Relaxed surfaces of Ba3AlO5 (I4/mcm)

Miller indices refer to the conventional cell with roughly a = 7.3 Å, c = 11.8 Å. A slab's termination, or an adsorbate's site, needn't be the most stable one. Unless it was free, the lattice is the bulk crystal's, which may come from another functional.

A (101) slab (4 Al, 12 Ba and 20 O atoms, net moment 4 μB), relaxed in RPBE with the first 20 atoms held:
36
Lattice="7.416 0 0 -3.708 6.9875 0 0 0 28.2345" pbc="T T F"
O 4.695 2.941 10.906
O 0 5.02 11.043
O 6.429 0.111 11.18
Ba 2.366 4.308 12.18
O 0.987 2.021 12.376
Al 0 0.542 12.614
Ba 3.708 0.542 12.614
O -2.721 6.051 12.853
Ba -1.342 3.764 13.048
O 6.429 0.973 14.049
O 3.708 3.052 14.186
O 0.987 5.131 14.322
Ba 1.342 2.34 15.323
O 2.721 0.053 15.518
Al 0 5.562 15.757
Ba 3.708 5.562 15.757
O -0.987 4.083 15.996
Ba 5.05 1.796 16.191
O 0.987 5.993 17.192
O 0 1.084 17.329
O -3.571 6.981 8.267
O 5.241 2.993 8.587
Ba 1.517 6.271 8.974
Al 3.703 2.565 9.442
O 2.413 3.782 9.36
O 3.123 0.89 9.525
Ba 0.223 2.284 9.623
Ba -2.166 5.658 9.75
O 2.902 3.131 17.304
Ba 2.329 0.428 18.236
Ba -0.272 3.581 18.581
O 4.636 5.135 18.766
Al 3.687 3.573 18.89
O 4.759 2.147 19.171
Ba 2.381 6.636 19.194
O 2.131 3.906 19.753

A (101) slab (4 Al, 12 Ba and 20 O atoms, net moment 4 μB), relaxed in RPBE with the first 26 atoms held:
36
Lattice="7.416 0 0 -3.708 6.9875 0 0 0 28.2345" pbc="T T F"
O -3.571 6.981 7.017
O 5.241 2.993 7.337
Ba 1.517 6.271 7.724
O 2.413 3.782 8.11
Al 3.703 2.565 8.192
O 3.123 0.89 8.275
Ba 0.223 2.284 8.373
Ba -2.166 5.658 8.5
O 4.695 2.941 9.656
O 0 5.02 9.793
O 6.429 0.111 9.93
Ba 2.366 4.308 10.93
O 0.987 2.021 11.126
Al 0 0.542 11.364
Ba 3.708 0.542 11.364
O -2.721 6.051 11.603
Ba -1.342 3.764 11.798
O 6.429 0.973 12.799
O 3.708 3.052 12.936
O 0.987 5.131 13.072
Ba 1.342 2.34 14.073
O 2.721 0.053 14.268
Al 0 5.562 14.507
Ba 3.708 5.562 14.507
O -0.987 4.083 14.746
Ba 5.05 1.796 14.941
O 2.96 3.243 16
O 0.881 5.988 16.054
O 0.087 1.146 16.383
Ba 2.375 0.432 17.108
Ba -0.268 3.602 17.378
Al 3.704 3.588 17.636
O 4.664 5.134 17.595
O 4.707 2.117 17.911
Ba 2.392 6.663 18.005
O 2.14 3.87 18.493

A (101) slab (4 Al, 12 Ba and 20 O atoms, net moment 4 μB), relaxed in RPBE with the first 25 atoms held:
36
Lattice="7.416 0 0 -3.708 6.9875 0 0 0 28.2345" pbc="T T F"
O 2.131 3.906 7.231
O 4.759 2.147 7.814
Ba 2.381 6.636 7.791
Al 3.687 3.573 8.095
O 4.636 5.135 8.219
Ba -0.272 3.581 8.404
Ba 2.329 0.428 8.749
O 0 1.084 9.656
O 2.902 3.131 9.681
O 0.987 5.993 9.793
Ba 5.05 1.796 10.793
O -0.987 4.083 10.989
Al 0 5.562 11.227
Ba 3.708 5.562 11.227
O 2.721 0.053 11.466
Ba 1.342 2.34 11.662
O 0.987 5.131 12.662
O 3.708 3.052 12.799
O 6.429 0.973 12.936
Ba -1.342 3.764 13.936
O -2.721 6.051 14.132
Al 0 0.542 14.37
Ba 3.708 0.542 14.37
O 0.987 2.021 14.609
Ba 2.366 4.308 14.804
O 6.425 0.082 15.803
O 4.501 2.92 15.845
O -0.1 5.001 16.106
Ba -2.224 5.665 17.267
O 3.067 0.918 17.426
Ba 0.285 2.289 17.381
Al 3.693 2.577 17.434
O 2.444 3.832 17.614
Ba 1.48 6.315 18.011
O 5.257 2.948 18.24
O 0.117 0.004 18.769

A (101) slab with H added as an adsorbate (4 Al, 12 Ba, 1 H and 20 O atoms, net moment 3 μB), relaxed in RPBE with the first 25 atoms held:
37
Lattice="7.416 0 0 -3.708 6.9875 0 0 0 28.2345" pbc="T T F"
O 2.131 3.906 7.231
O 4.759 2.147 7.814
Ba 2.381 6.636 7.791
Al 3.687 3.573 8.095
O 4.636 5.135 8.219
Ba -0.272 3.581 8.404
Ba 2.329 0.428 8.749
O 0 1.084 9.656
O 2.902 3.131 9.681
O 0.987 5.993 9.793
Ba 5.05 1.796 10.793
O -0.987 4.083 10.989
Al 0 5.562 11.227
Ba 3.708 5.562 11.227
O 2.721 0.053 11.466
Ba 1.342 2.34 11.662
O 0.987 5.131 12.662
O 3.708 3.052 12.799
O 6.429 0.973 12.936
Ba -1.342 3.764 13.936
O -2.721 6.051 14.132
Al 0 0.542 14.37
Ba 3.708 0.542 14.37
O 0.987 2.021 14.609
Ba 2.366 4.308 14.804
O 6.496 0.112 15.871
O 4.501 2.956 15.881
O -0.053 5.043 16.035
Ba -2.311 5.678 17.138
Ba 0.228 2.352 17.34
O 3.039 0.934 17.449
Al 3.653 2.599 17.455
O 2.403 3.849 17.63
Ba 1.412 6.326 17.953
O 5.217 3.032 18.238
O 0.013 0.142 18.969
H 0.327 0.214 19.882

A (101) slab (4 Al, 12 Ba and 20 O atoms, net moment 4 μB), relaxed in r2SCAN with the first 15 atoms held:
36
Lattice="7.2303 0 0 -3.6152 6.8603 0 0 0 27.9632" pbc="T T F"
Ba 2.336 4.281 12.06
O 0.972 2.026 12.266
Al 0 0.573 12.509
Ba 3.615 0.573 12.509
O -2.643 5.98 12.752
Ba -1.279 3.724 12.958
O 6.258 1.001 13.918
O 3.615 3.05 14.045
O 0.972 5.1 14.172
Ba 1.279 2.376 15.132
O 2.643 0.121 15.338
Al 0 5.528 15.581
Ba 3.615 5.528 15.581
O -0.972 4.075 15.824
Ba 4.895 1.819 16.03
O 0.046 0.078 8.073
O 5.054 2.841 8.624
Ba 1.307 6.263 8.975
O 2.37 3.863 9.335
Al 3.53 2.565 9.493
O 2.865 0.96 9.61
Ba 0.21 2.333 9.638
Ba -2.314 5.598 9.764
O 4.5 2.956 10.943
O -0.097 4.951 10.878
O 6.289 0.136 11.059
O 0.875 5.929 17.105
O 2.802 3.234 17.16
O 0.077 1.154 17.374
Ba 2.345 0.487 18.129
Ba -0.218 3.6 18.364
O -2.638 5.091 18.628
Al 3.672 3.574 18.697
O 4.656 2.131 18.93
Ba 2.355 6.622 19.027
O 2.132 3.815 19.549

A (112) slab (6 Al, 18 Ba and 30 O atoms, net moment 6 μB), relaxed in r2SCAN:
54
Lattice="7.7546 0 0 0 10.2252 0 0 0 27.3322" pbc="T T F"
Ba 5.792 0.767 7.959
O 7.589 2.494 8.261
Ba 0.324 5.003 8.288
O 2.867 5.025 9.334
Ba 3.925 7.521 9.259
O 6.235 9.044 9.263
O 3.509 0.013 9.389
O 6.201 6.26 9.381
O 1.135 7.369 9.429
Al 7.17 7.668 9.86
Al 7.257 2.46 9.999
O 5.508 2.135 10.1
Ba 2.917 2.509 10.347
O 0.102 3.972 10.685
O 0.4 1.222 10.858
O 7.289 7.776 11.619
Ba 1.703 9.434 11.634
Ba 5.65 5.111 11.79
Ba 1.673 5.866 11.786
Ba 5.636 10.195 11.849
O 4.011 7.587 11.913
O 3.166 3.892 12.741
O 3.119 1.169 12.858
Ba 0.532 2.571 13.149
O 5.677 2.523 13.431
Al 3.928 2.554 13.635
O 0 0 13.666
O 0 5.113 13.666
Al 3.827 7.671 13.697
O 2.077 7.702 13.901
Ba 7.223 7.654 14.183
O 4.635 9.057 14.474
O 4.589 6.333 14.591
O 3.743 2.638 15.419
Ba 2.119 0.03 15.483
Ba 6.082 4.359 15.546
Ba 2.105 5.115 15.542
Ba 6.052 0.792 15.698
O 0.465 2.449 15.713
O 7.354 9.003 16.474
O 7.653 6.254 16.647
Ba 4.838 7.716 16.986
O 2.247 8.091 17.232
Al 0.497 7.765 17.333
Al 0.585 2.557 17.472
O 6.62 2.856 17.903
O 4.245 10.212 17.943
O 1.553 3.965 17.951
O 4.888 5.2 17.999
O 1.52 1.181 18.069
Ba 3.829 2.704 18.073
Ba 7.431 5.222 19.044
O 0.166 7.731 19.071
Ba 1.963 9.458 19.373

A (110) slab (6 Al, 18 Ba and 30 O atoms, net moment 6 μB), relaxed in r2SCAN with the first 21 atoms held:
54
Lattice="7.7546 0 0 -1.0131 7.6881 0 0 0 31.1378" pbc="T T F"
O 6.416 4.574 13.013
O 3.696 6.958 13.013
Ba 1.685 1.922 13.447
O 0 0 14.194
Ba 5.563 1.922 14.194
O 3.371 3.844 14.194
Ba 1.179 5.766 14.194
Ba 5.056 5.766 14.941
O 3.045 0.73 15.375
O 0.326 3.114 15.375
Al 3.877 0 16.75
O 5.616 0.304 16.75
Ba 0.492 0.562 16.75
Ba 2.878 3.282 16.75
O 5.509 3.54 16.75
Al -0.507 3.844 16.75
O -0.432 5.608 16.75
O 2.79 5.925 16.75
O 3.045 0.73 18.125
O 0.326 3.114 18.125
Ba 5.056 5.766 18.56
O -0.35 3.707 8.378
Ba 5.214 5.628 8.424
O 3.478 3.78 8.972
O -0.935 7.59 8.972
Ba 5.596 1.941 9.449
Ba 1.164 5.731 9.449
Ba 1.598 1.999 9.684
O 3.603 7.04 10.118
O 6.393 4.593 10.323
O 7.19 2.07 11.544
O 1.244 4.133 11.544
Al 3.862 0.014 11.628
O 3.955 1.783 11.591
O 1.107 7.378 11.591
Al -0.489 3.828 11.678
Ba 3.87 4.412 11.691
Ba 6.244 7.119 11.691
Ba 5.642 1.992 19.128
Ba 1.12 5.679 19.128
O 3.421 3.964 19.325
O 6.629 7.623 19.325
Ba 1.694 1.914 20.003
O 6.411 4.578 20.617
O 4.091 6.612 21.101
O 4.142 1.688 21.344
O 1.225 7.205 21.344
Al 3.853 0.021 21.4
O 7.368 2.072 21.789
O 1.266 3.957 21.789
Al -0.453 3.797 21.918
Ba 3.862 4.154 21.983
Ba 6.499 7.161 21.983
O 6.287 4.687 23.03

A (100) slab (6 Al, 18 Ba and 30 O atoms, net moment 2 μB), relaxed in r2SCAN with the first 24 atoms held:
54
Lattice="7.2303 0 0 0 11.661 0 0 0 26.6455" pbc="T T F"
O 3.615 0 11.515
Al 0 2.915 11.515
Ba 3.615 2.915 11.515
O 3.615 5.831 11.515
Al 0 8.746 11.515
Ba 3.615 8.746 11.515
O 0.972 1.808 12.487
O 6.258 4.022 12.487
O 6.258 7.639 12.487
O 0.972 9.853 12.487
Ba 5.951 0 12.795
Ba 1.279 5.831 12.795
Ba 2.336 0 13.851
Ba 4.895 5.831 13.851
O 4.587 1.808 14.158
O 2.643 4.022 14.158
O 2.643 7.639 14.158
O 4.587 9.853 14.158
O 0 0 15.13
Ba 0 2.915 15.13
Al 3.615 2.915 15.13
O 0 5.831 15.13
Ba 0 8.746 15.13
Al 3.615 8.746 15.13
Ba 6.07 8.701 8.008
O 0.651 7.052 8.058
O 1.154 9.87 8.453
O 3.768 2.698 8.616
O 2.693 1.917 8.809
O 3.472 7.926 8.836
Al 1.727 8.27 8.839
Ba 2.366 5.348 9.05
Ba 4.795 0.221 9.381
Ba 1.195 11.627 10.288
Ba 5.975 5.846 10.487
O 1.157 7.816 10.537
O 6.096 9.69 10.451
O 6.185 1.8 10.573
O 0.952 4.074 10.567
O 2.57 1.8 16.072
O 4.567 4.074 16.078
O 4.772 7.816 16.108
Ba 2.36 5.846 16.158
O 2.481 9.69 16.194
Ba 4.81 11.627 16.358
Ba 1.18 0.221 17.265
Ba 5.981 5.348 17.595
O 6.308 1.917 17.837
O 7.087 7.926 17.809
Al 5.342 8.27 17.807
O 0.153 2.698 18.029
O 4.769 9.87 18.192
O 4.266 7.052 18.588
Ba 2.455 8.701 18.638

A (114) slab (10 Al, 30 Ba and 50 O atoms, net moment 6 μB), relaxed in r2SCAN with the first 32 atoms held:
90
Lattice="10.2252 0 0 5.1126 11.7707 0 0 0 28.4624" pbc="T T F"
O 6.294 3.116 12.003
O 9.044 3.116 12.003
O 12.781 7.46 12.075
Ba 7.669 11.122 12.069
O 2.556 1.922 12.685
Al 2.556 3.665 12.965
Al 7.669 3.665 12.965
Ba 4.366 9.55 12.965
Ba 10.972 9.55 12.965
O 7.669 5.407 13.245
O 3.931 4.213 13.926
O 11.407 4.213 13.926
Ba 7.669 7.978 13.861
O 12.781 11.64 13.855
Ba 5.113 1.444 14.231
Ba 10.225 1.444 14.231
O 5.113 7.329 14.231
O 10.225 7.329 14.231
O 6.294 10.446 14.536
O 9.044 10.446 14.536
O 7.669 3.019 14.608
Ba 12.781 6.681 14.601
O 12.781 9.251 15.217
Ba 5.86 5.109 15.497
Ba 9.478 5.109 15.497
Al 7.669 10.994 15.497
Al 12.781 10.994 15.497
O 2.556 0.966 15.778
Ba 2.556 3.537 16.394
O 7.669 7.199 16.387
O 11.407 11.542 16.459
O 14.156 11.542 16.459
O 14.507 10.671 7.864
Ba 9.498 6.552 8.125
O 2.676 1.348 8.507
Ba 5.519 8.765 8.632
Ba 2.611 5.038 8.858
O 8.132 8.623 8.851
Al 13.246 10.941 8.907
O 10.211 4.307 9.042
O 7.04 0.457 9.086
O 5.085 4.149 9.243
O 2.69 0.353 9.383
Ba 10.118 10.15 9.443
O 11.31 7.4 9.486
Ba 7.703 3.779 9.644
O 3.878 7.078 9.558
O 12.876 9.717 10.144
O 7.971 6.214 10.162
Al 12.773 7.906 10.347
Ba 10.969 2.211 10.496
Al 7.853 7.953 10.491
Ba 4.451 2.228 10.578
O 6.329 8.446 11.232
O 2.531 4.219 11.257
O 9.107 8.655 11.498
Ba 7.652 0.763 11.598
O 10.144 11.752 11.58
O 10.203 0.128 11.745
Ba 5.121 5.914 11.722
Ba 10.264 5.832 11.827
Ba 10.186 8.827 16.635
O 5.134 2.76 16.717
Ba 5.104 8.745 16.74
Ba 7.686 2.125 16.864
O 10.306 2.907 16.883
O 11.344 6.004 16.964
O 3.896 6.213 17.231
O 7.694 10.44 17.205
Ba 0.662 0.66 17.884
Ba 4.369 0.677 17.966
Al 12.597 6.706 17.972
Al 7.677 6.753 18.115
O 7.575 4.941 18.318
O 12.479 8.445 18.3
Ba 12.748 10.88 18.819
O 6.347 7.581 18.904
Ba 10.332 4.508 19.019
O 9.14 7.259 18.976
O 2.422 2.535 19.08
O 5.14 10.51 19.219
O 8.298 2.431 19.377
O 10.24 10.351 19.421
Al 7.205 3.717 19.555
O 12.318 6.036 19.611
Ba 7.615 9.621 19.604
Ba 4.707 5.894 19.83
O 2.437 1.54 19.955
Ba 10.952 8.107 20.337
O 5.943 3.988 20.598

A (211) slab (8 Al, 24 Ba and 40 O atoms, net moment 8 μB), relaxed in r2SCAN with the first 25 atoms held:
72
Lattice="7.7546 0 0 -2.3576 12.6147 0 0 0 28.6281" pbc="T T F"
O -0.219 11.857 12.1
Ba 4.905 12.092 12.205
Ba 2.698 4.969 12.66
O 1.013 7.028 12.756
Ba -0.672 9.088 12.852
Ba 4.876 1.965 13.307
O 2.245 2.2 13.412
Al 0.507 2.478 13.535
Ba 3.205 8.785 13.535
O 2.352 11.689 13.53
O 5.723 7.217 14.132
O 0.432 4.09 14.25
O 5.397 10.543 14.314
O 4.965 4.38 14.378
O 7.429 1.254 14.496
Al 4.89 5.992 15.093
O 0.687 9.397 15.098
Ba -0.166 12.3 15.093
O 3.152 6.27 15.216
Ba 0.521 6.506 15.321
Ba 3.712 11.997 15.776
O 4.384 1.442 15.872
Ba 2.698 3.502 15.968
Ba 5.889 8.993 16.423
O 3.258 9.229 16.528
O 1.667 5.534 8.11
O 0.879 2.624 8.69
Al 0.673 4.321 8.956
Ba 4.269 5.41 8.961
O 3.919 8.199 9.019
O 6.736 4.614 9.284
Ba 3.315 10.68 9.294
Ba 6.333 1.971 9.641
O 5.278 12.242 9.594
Ba -0.736 10.554 9.687
Ba 1.451 7.446 10.128
O -1.068 8.026 10.241
O 1.748 4.804 10.309
Al 4.934 8.106 10.459
Ba 2.195 1.709 10.675
O 4.608 0.116 10.834
O 4.31 3.425 10.907
O 1.564 9.978 11.139
O 4.278 6.699 11.305
O 4.803 9.682 11.262
O -0.291 2.392 11.941
Al 1.515 11.567 11.969
Ba 6.574 5.284 12.074
Ba 6.562 3.163 16.565
O 5.7 6.073 16.682
Al 1.523 9.535 16.654
O 1.154 1.792 17.25
O -1.731 11.433 17.315
O 1.472 11.148 17.404
O 1.125 5.038 17.753
O 0.764 8.369 17.774
Ba 3.215 6.824 17.963
Al 0.475 0.398 18.081
O 6.486 0.543 18.224
O 3.557 3.711 18.356
Ba 4 1.002 18.7
Ba -0.905 6.489 18.992
O 5.454 8.763 18.968
Ba 3.744 10.607 19.052
O 6.352 3.832 19.304
Ba -0.195 10.485 19.375
O 1.408 0.377 19.566
Ba 1.081 3.042 19.711
Al 4.679 4.194 19.672
O 4.546 5.9 19.923
O 2.045 11.399 20.496
O 3.664 3.034 20.56

A (110) slab (6 Al, 18 Ba and 30 O atoms, net moment 6 μB), relaxed in r2SCAN with the first 21 atoms held:
54
Lattice="7.7546 0 0 -1.0131 7.6881 0 0 0 30.7034" pbc="T T F"
O 6.416 4.574 12.578
O 3.696 6.958 12.578
Ba 1.685 1.922 13.013
O 0 0 13.76
Ba 5.563 1.922 13.76
O 3.371 3.844 13.76
Ba 1.179 5.766 13.76
Ba 5.056 5.766 14.507
O 3.045 0.73 14.941
O 0.326 3.114 14.941
Al 3.877 0 16.316
O 5.616 0.304 16.316
Ba 0.492 0.562 16.316
Ba 2.878 3.282 16.316
O 5.509 3.54 16.316
Al -0.507 3.844 16.316
O -0.432 5.608 16.316
O 2.79 5.925 16.316
O 3.045 0.73 17.691
O 0.326 3.114 17.691
Ba 5.056 5.766 18.125
Ba 5.056 5.766 8.092
O 0.003 0.003 8.585
O 3.368 3.841 8.585
Ba 5.563 1.922 9.11
Ba 1.179 5.766 9.11
Ba 1.685 1.922 9.44
O 6.555 4.452 9.682
O 3.558 7.08 9.682
O 3.954 1.773 11.137
O 7.171 2.071 11.137
O 1.241 4.152 11.137
O 1.116 7.38 11.137
Al 3.864 0.011 11.229
Al -0.494 3.833 11.229
Ba 3.867 4.41 11.321
Ba 6.246 7.123 11.321
Ba 5.563 1.922 18.829
Ba 1.179 5.766 18.829
O 3.427 3.908 18.886
O 6.685 7.624 18.886
Ba 1.685 1.922 19.615
O 6.243 4.725 20.23
O 3.869 6.807 20.23
O 3.969 1.733 21.1
O 7.156 2.111 21.1
O 1.2 4.162 21.1
O 1.158 7.371 21.1
Al 3.86 0.016 21.357
Al -0.489 3.829 21.357
Ba 3.792 4.325 21.655
Ba 6.32 7.207 21.655
O 6.331 4.648 22.599
O 3.781 6.884 22.599

A (301) slab (10 Al, 30 Ba and 50 O atoms, net moment 8 μB), relaxed in r2SCAN with the first 31 atoms held:
90
Lattice="7.2303 0 0 -3.6152 17.8613 0 0 0 27.5283" pbc="T T F"
O 6.258 3.01 12.026
Al 0 7.833 12.03
Ba 3.615 7.833 12.03
O -0.972 12.656 12.034
O 0.972 14.824 12.482
Ba -1.279 16.657 12.548
O 3.615 10.688 12.62
Ba 1.279 4.719 12.693
O -0.972 6.552 12.758
O 4.587 0.504 13.214
O 0.972 8.72 13.207
Al 0 13.543 13.21
Ba 3.615 13.543 13.21
O 2.643 2.672 13.663
Ba 4.895 4.505 13.728
O 3.615 16.398 13.801
Ba -1.279 10.429 13.873
O 0.972 12.262 13.939
Ba 0 1.391 14.391
Al 3.615 1.391 14.391
O 2.643 6.214 14.395
O -0.972 14.43 14.387
O 4.587 8.382 14.843
Ba 2.336 10.215 14.908
O 0 4.246 14.981
O 2.643 0.111 15.119
Ba 1.279 16.139 15.053
O 4.587 2.279 15.567
Ba 0 7.101 15.571
Al 3.615 7.101 15.571
O 4.587 11.924 15.575
O 2.542 1.373 7.433
O 2.05 7.351 7.837
O 3.275 2.231 8.124
Ba 1.227 17.747 8.125
Al 3.337 8.084 8.669
Ba 0.007 8.553 8.783
O -2.199 14.444 8.763
O 4.807 7.228 8.889
Ba 2.374 5.031 8.962
O 2.375 15.634 9.019
O -0.174 11.321 9.061
Ba -2.429 17.358 9.097
O 6.102 1.218 9.719
O 2.962 9.395 9.698
Al 3.495 14.443 9.654
Ba 0.173 14.203 9.905
O -0.167 17.162 10.031
O 0.857 3.464 10.07
Ba 5.977 5.261 10.294
Ba 4.822 11.236 10.306
O 2.77 13.002 10.295
Al -0.049 2.135 10.795
O 0.914 6.937 10.77
O -2.777 15.306 10.894
Ba 3.599 2.053 11.135
O 3.67 4.843 11.161
O -0.956 9.114 11.255
O 1 0.843 11.425
Ba 1.36 10.948 11.361
Ba 2.293 16.929 11.575
Ba -2.298 15.826 15.999
Ba 2.378 3.94 16.144
O 2.638 14.131 16.112
O 4.801 6.039 16.333
O -0.01 9.85 16.448
Ba 0.043 12.823 16.714
O 2.853 17.648 16.675
O 2.413 7.69 16.783
Al 3.638 12.814 16.782
Ba 6.088 3.448 17.314
O 1.086 1.982 17.387
O 2.672 11.475 17.431
Ba 4.829 9.675 17.45
O 0.132 15.765 17.614
Ba 3.469 0.554 17.67
O -2.595 13.782 17.896
Al 0.216 0.571 17.96
Al 5.071 6.14 18.132
O -0.393 5.926 18.21
O 3.98 4.754 18.508
Ba 1.4 9.733 18.502
O -0.615 11.022 18.527
Ba 2.492 15.477 18.482
O 5.883 0.897 18.725
O -2.382 17.206 18.656
O 4.353 7.542 18.909
Ba 2.125 6.243 19.084
O 0.77 13.852 19.2
Ba -1.346 15.019 19.569
